Relaxed surfaces of Cd2Sb2O7 (Fd-3m)

Miller indices refer to the conventional cell with roughly a = 10.3 Å. A slab's termination, or an adsorbate's site, needn't be the most stable one. Unless it was free, the lattice is the bulk crystal's, which may come from another functional.

A (110) slab (12 Cd, 42 O and 12 Sb atoms), relaxed in r2SCAN with the first 22 atoms held:
66
Lattice="7.2822 0 0 0 10.2987 0 0 0 23.8621" pbc="T T F"
Sb 0 0 10.831
Sb 3.641 0 10.831
O 1.821 0.751 10.831
O 5.462 3.326 10.831
O 1.821 3.862 10.831
Cd 0 5.149 10.831
Cd 3.641 5.149 10.831
O 5.462 6.437 10.831
O 1.821 6.973 10.831
O 5.462 9.548 10.831
O 4.02 1.287 12.272
O 6.903 1.287 12.272
O 0.379 9.011 12.272
O 3.262 9.011 12.272
Cd 1.821 2.575 12.652
Sb 5.462 2.575 12.652
Sb 1.821 7.724 12.652
Cd 5.462 7.724 12.652
O 4.02 3.862 13.031
O 6.903 3.862 13.031
O 0.379 6.437 13.031
O 3.262 6.437 13.031
O 1.821 4.751 6.531
O 5.462 5.547 6.531
O 5.462 1.748 7.192
Sb 0 5.149 7.182
Sb 3.641 5.149 7.182
O 1.821 8.551 7.192
Cd 0 0 7.325
Cd 3.641 0 7.325
O 1.821 1.165 7.368
O 5.462 9.134 7.368
O 3.984 3.848 8.563
O 6.939 3.848 8.563
O 0.343 6.45 8.563
O 3.298 6.45 8.563
Sb 5.462 2.509 8.951
Sb 1.821 7.79 8.951
Cd 1.821 2.463 9.125
Cd 5.462 7.835 9.125
O 3.983 1.31 9.429
O 6.94 1.31 9.429
O 0.342 8.989 9.429
O 3.299 8.989 9.429
O 1.821 1.211 14.397
O 5.462 1.755 14.422
O 1.821 8.544 14.422
O 5.462 9.088 14.397
O 1.821 4.34 14.498
Sb 0 5.149 14.528
Sb 3.641 5.149 14.528
O 5.462 5.959 14.498
Cd 0 0 14.669
Cd 3.641 0 14.669
O 4.062 3.87 15.95
O 6.861 3.87 15.95
O 0.421 6.428 15.95
O 3.22 6.428 15.95
Cd 1.821 2.387 16.211
Sb 5.462 2.479 16.212
Sb 1.821 7.819 16.212
Cd 5.462 7.912 16.211
O 3.933 1.44 16.752
O 6.99 1.44 16.752
O 0.292 8.858 16.752
O 3.349 8.858 16.752

A (331) slab (20 Cd, 70 O and 20 Sb atoms), relaxed in r2SCAN with the first 44 atoms held:
110
Lattice="7.2822 0 0 3.6411 15.8713 0 0 0 26.0703" pbc="T T F"
O 1.821 1.566 10.857
Sb 3.641 0.835 11.029
Sb 7.282 0.835 11.029
Cd 5.462 8.771 11.029
Sb 9.103 8.771 11.029
O 5.462 0.104 11.202
O 3.262 7.605 11.694
O 7.662 7.605 11.694
O 5.462 13.47 11.792
O 9.103 12.948 11.915
O 4.02 2.419 12.137
O 6.903 2.419 12.137
Cd 1.821 3.759 12.211
Sb 5.462 3.759 12.211
Cd 3.641 11.695 12.211
Cd 7.282 11.695 12.211
O 4.02 5.099 12.284
O 6.903 5.099 12.284
O 5.462 10.442 12.506
O 9.103 9.92 12.629
O 4.02 15.784 12.728
O 6.903 15.784 12.728
O 5.462 7.414 13.22
Sb 3.641 6.683 13.392
Sb 7.282 6.683 13.392
Sb 5.462 14.618 13.392
Cd 9.103 14.618 13.392
O 1.821 5.952 13.564
O 4.02 13.452 14.056
O 6.903 13.452 14.056
O 5.462 3.446 14.155
O 1.821 2.924 14.278
O 3.262 8.266 14.5
O 7.662 8.266 14.5
Cd 3.641 1.671 14.573
Cd 7.282 1.671 14.573
Cd 5.462 9.606 14.573
Sb 9.103 9.606 14.573
O 3.262 10.946 14.647
O 7.662 10.946 14.647
O 5.462 0.418 14.869
O 5.462 15.767 14.992
O 4.02 5.76 15.09
O 6.903 5.76 15.09
O 3.112 6.961 6.829
O 7.375 7.007 7.313
O 7.806 9.651 7.261
O 1.823 1.142 7.376
Cd 5.175 7.568 7.464
Sb 8.98 8.031 7.472
O 3.259 9.438 7.472
Cd 3.769 15.769 7.672
Cd 7.157 15.765 7.668
O 6.937 3.96 7.939
O 5.468 14.078 7.908
O 9.105 14.961 7.888
O 3.967 3.989 7.971
O 5.5 10.422 8.332
Cd 1.821 3.036 8.48
O 9.139 11.764 8.478
Sb 5.452 3.054 8.727
Sb 3.605 10.862 8.695
Sb 7.374 10.898 8.655
O 4.081 1.708 9.311
O 6.831 1.707 9.313
O 1.868 7.686 9.384
Cd 7.246 5.795 9.533
O 5.368 7.094 9.578
O 6.938 12.429 9.737
Cd 3.618 5.745 9.833
O 4.038 12.409 9.751
Sb 5.471 13.796 9.798
Cd 9.111 13.892 9.868
O 3.992 15.078 9.993
O 6.939 15.082 9.993
O 1.776 4.61 10.081
O 5.463 4.157 10.307
O 7.632 9.877 10.267
O 3.3 9.925 10.352
O 9.102 13.322 15.602
Cd 1.879 4.562 15.784
Sb 7.281 12.535 15.826
Sb 3.635 12.553 15.822
Sb 5.46 4.632 15.866
O 5.444 11.794 15.989
O 3.4 0.863 16.536
O 9.077 9.167 16.466
O 4.064 3.421 16.583
O 6.944 3.479 16.565
O 5.558 8.628 16.555
Cd 9.169 15.445 16.83
Cd 7.289 7.337 16.901
O 6.92 14.133 16.947
O 4.011 14.195 16.935
O 0.298 0.944 17.024
Cd 3.748 7.425 17.043
Sb 5.498 15.501 16.962
O 1.875 6.319 17.061
O 5.48 5.855 17.379
O 7.672 11.496 17.434
O 3.152 11.697 17.509
Sb 3.483 2.076 17.996
Sb 9.204 10.253 18.044
Cd 5.727 10.137 18.105
O 1.972 3.215 18.175
Sb 7.28 2.489 18.258
O 5.211 1.531 18.544
O 3.545 9.332 18.615
O 2.331 0.485 18.706
O 7.768 9.425 18.982
